Relaxed structures from a DFT study of these cases:
- solid Mo(C5H4tBu)2H2; molecular crystal, 2 formula units per primitive cell
- gaseous Mo(C5H4tBu)2H2; 2 formula units per primitive cell

They can include metastable forms, forms that only their symmetry keeps from distorting, and reference structures, such as a clean host or a free molecule. Many lattices were held, and may come from another functional.

The crystal (MoC18H28), relaxed in rev-vdW-DF2 with the lattice free:
{"group": "P-1", "cell": {"a": 7.997, "b": 10.154, "c": 11.112, "alpha": 78.95, "beta": 72.38, "gamma": 67.09}, "sites": [["C", "2i", 0.0246, 0.8534, 0.1821], ["C", "2i", 0.0722, 0.3421, 0.6781], ["C", "2i", 0.0775, 0.689, 0.2083], ["C", "2i", 0.08, 0.6274, 0.0916], ["C", "2i", 0.1653, 0.1278, 0.3568], ["C", "2i", 0.2609, 0.7761, 0.7601], ["C", "2i", 0.2689, 0.6298, 0.2366], ["C", "2i", 0.2938, 0.1626, 0.1219], ["C", "2i", 0.3026, 0.6243, 0.357], ["C", "2i", 0.3345, 0.7976, 0.6256], ["C", "2i", 0.3452, 0.0997, 0.2485], ["C", "2i", 0.3762, 0.8024, 0.8236], ["C", "2i", 0.4099, 0.4413, 0.7875], ["C", "2i", 0.4482, 0.9361, 0.2435], ["C", "2i", 0.4483, 0.5884, 0.1462], ["C", "2i", 0.4801, 0.1582, 0.2714], ["C", "2i", 0.4935, 0.8378, 0.6081], ["C", "2i", 0.4996, 0.5805, 0.344], ["H", "2i", 0.0154, 0.9016, 0.2658], ["H", "2i", 0.0385, 0.4585, 0.6545], ["H", "2i", 0.0573, 0.3199, 0.9315], ["H", "2i", 0.0734, 0.0797, 0.3399], ["H", "2i", 0.0849, 0.2949, 0.5929], ["H", "2i", 0.0887, 0.2442, 0.3631], ["H", "2i", 0.1086, 0.5111, 0.1099], ["H", "2i", 0.1134, 0.0974, 0.8401], ["H", "2i", 0.1285, 0.8823, 0.1015], ["H", "2i", 0.1365, 0.7486, 0.8061], ["H", "2i", 0.1881, 0.6444, 0.0078], ["H", "2i", 0.1947, 0.6485, 0.4455], ["H", "2i", 0.1961, 0.0799, 0.4491], ["H", "2i", 0.2037, 0.1121, 0.1055], ["H", "2i", 0.2101, 0.2958, 0.7001], ["H", "2i", 0.2181, 0.2794, 0.122], ["H", "2i", 0.2599, 0.4713, 0.8306], ["H", "2i", 0.261, 0.3945, 0.2578], ["H", "2i", 0.2773, 0.7908, 0.5508], ["H", "2i", 0.3019, 0.3951, 0.4342], ["H", "2i", 0.3527, 0.8015, 0.9253], ["H", "2i", 0.359, 0.8858, 0.226], ["H", "2i", 0.4185, 0.1393, 0.4832], ["H", "2i", 0.4192, 0.1429, 0.0414], ["H", "2i", 0.4211, 0.0884, 0.8329], ["H", "2i", 0.4349, 0.4267, 0.5809], ["H", "2i", 0.4728, 0.5888, 0.0444], ["H", "2i", 0.4849, 0.8858, 0.3336], ["Mo", "2i", 0.4551, 0.3931, 0.2906]]}

A free molecule (18 C, 28 H and 1 Mo atoms), relaxed in rev-vdW-DF2:
47
pbc="F F F"
H -0.169 -0.612 -3.698
H 0.105 -2.341 -3.391
H 0.752 -1.115 -2.258
H -0.466 -2.362 -0.331
H -1.019 -3.536 -1.56
H -2.202 -2.743 -0.498
H -3.518 -1.863 -2.484
H -2.392 -2.756 -3.545
H -2.682 -1.014 -3.81
H 1.103 -1.506 3.023
H 1.031 -1.802 1.264
H 2.502 -2.218 2.19
H 3.577 1.329 2.859
H 2.514 0.395 3.942
H 3.938 -0.386 3.198
H 2.572 -0.433 -0.318
H 3.959 -0.898 0.715
H 3.644 0.815 0.364
H -2.259 3.202 -1.416
H -3.366 1.894 0.711
H 0 4.047 0.99
H -1.696 2.519 2.49
H -1.024 1.357 -2.935
H -2.823 -0.75 0.444
H 2.179 2.556 0.476
H -0.51 0.115 2.908
H 0.303 -0.197 -0.215
H 0.541 1.706 -1.107
C -0.099 -1.373 -2.905
C -1.264 -2.589 -1.053
C -2.57 -1.793 -3.039
C 1.686 -1.485 2.089
C 3.126 0.339 3.028
C 3.161 -0.152 0.567
C -1.396 -1.463 -2.088
C 2.268 -0.092 1.815
C -2.192 2.14 -1.197
C -2.773 1.445 -0.081
C 0.152 3.017 1.299
C -0.735 2.208 2.091
C -1.56 1.152 -2.014
C -2.483 0.041 -0.218
C 1.318 2.229 1.053
C -0.11 0.93 2.311
C -1.738 -0.138 -1.43
C 1.175 0.952 1.673
Mo -0.558 1.227 0.093
